Relaxed structures from a DFT study of cleavage through a sheet of interstitial N in the (111) plane of Al (Fm-3m); 3.63 N per nm² or 1 per 4 primitive cells of the plane, neutral cell, cut between atomic planes 2.30 Å apart

They can include metastable forms, forms that only their symmetry keeps from distorting, and reference structures, such as a clean host or a free molecule. Many lattices were held, and may come from another functional. Learned potentials proposed many of the starting structures, and made any amorphous part.

A slab (28 Al and 1 N atoms), relaxed in r2SCAN with the first 4 atoms held:
29
Lattice="5.6401 0 0 2.82 4.8844 0 0 0 26.3" pbc="T T F"
Al 1.41 0.814 13.158
Al 4.23 0.814 13.158
Al 2.82 3.256 13.158
Al 5.64 3.256 13.158
Al 1.411 0.815 6.23
Al 4.229 0.815 6.23
Al 2.82 3.255 6.23
Al 5.64 3.256 6.217
Al 2.82 1.628 8.546
Al 5.64 1.628 8.543
Al 4.229 4.071 8.543
Al 7.05 4.071 8.543
Al 4.231 2.443 10.845
Al 7.049 2.443 10.845
Al 5.64 4.884 10.845
Al 0 0 10.855
Al 2.82 1.628 15.467
Al 5.64 1.627 15.461
Al 4.229 4.071 15.461
Al 7.051 4.071 15.461
Al 0 0 17.706
Al 2.82 0.013 17.778
Al 1.421 2.436 17.778
Al 4.219 2.436 17.778
Al 5.64 3.256 19.967
Al 1.489 0.86 20.17
Al 4.151 0.86 20.17
Al 2.82 3.165 20.17
N 0 0 20.786

A slab (28 Al and 1 N atoms), relaxed in r2SCAN with the first 4 atoms held:
29
Lattice="5.6401 0 0 2.82 4.8844 0 0 0 26.3" pbc="T T F"
Al 1.407 0.814 13.158
Al 4.227 0.814 13.158
Al 2.817 3.256 13.158
Al 5.637 3.256 13.158
Al 1.405 0.812 6.216
Al 4.23 0.812 6.216
Al 2.817 3.259 6.216
Al 5.637 3.256 6.204
Al 2.817 1.628 8.541
Al 5.637 1.631 8.532
Al 4.23 4.068 8.532
Al 7.044 4.068 8.532
Al 4.227 2.442 10.846
Al 7.047 2.442 10.846
Al 5.637 4.884 10.846
Al 8.457 4.884 10.837
Al 2.817 1.628 15.43
Al 5.637 1.626 15.486
Al 4.225 4.071 15.486
Al 7.049 4.071 15.486
Al 2.817 0.015 17.744
Al 1.421 2.434 17.744
Al 4.213 2.434 17.744
Al 8.457 4.884 17.787
Al 5.637 3.256 19.916
Al 1.365 0.789 20.221
Al 4.269 0.789 20.221
Al 2.817 3.304 20.221
N 2.817 1.628 20.944

A periodic cell of the crystal with a sheet of the guest (Al28N), relaxed in r2SCAN with its height free:
{"group": "R3m", "cell": {"a": 5.64, "c": 49.057}, "sites": [["Al", "3a", 0, 0, 0.0969], ["Al", "3a", 0, 0, 0.2429], ["Al", "3a", 0, 0, 0.3837], ["Al", "3a", 0, 0, 0.5301], ["Al", "3a", 0, 0, 0.6701], ["Al", "3a", 0, 0, 0.8111], ["Al", "3a", 0, 0, 0.9566], ["Al", "9b", 0.0175, 0.5088, 0.8114], ["Al", "9b", 0.1667, 0.3335, 0.2898], ["Al", "9b", 0.1668, 0.3337, 0.7169], ["Al", "9b", 0.1669, 0.3337, 0.0033], ["Al", "9b", 0.1672, 0.3343, 0.8623], ["Al", "9b", 0.1674, 0.3348, 0.4304], ["Al", "9b", 0.1675, 0.335, 0.5762], ["N", "3a", 0, 0, 0.4923]]}
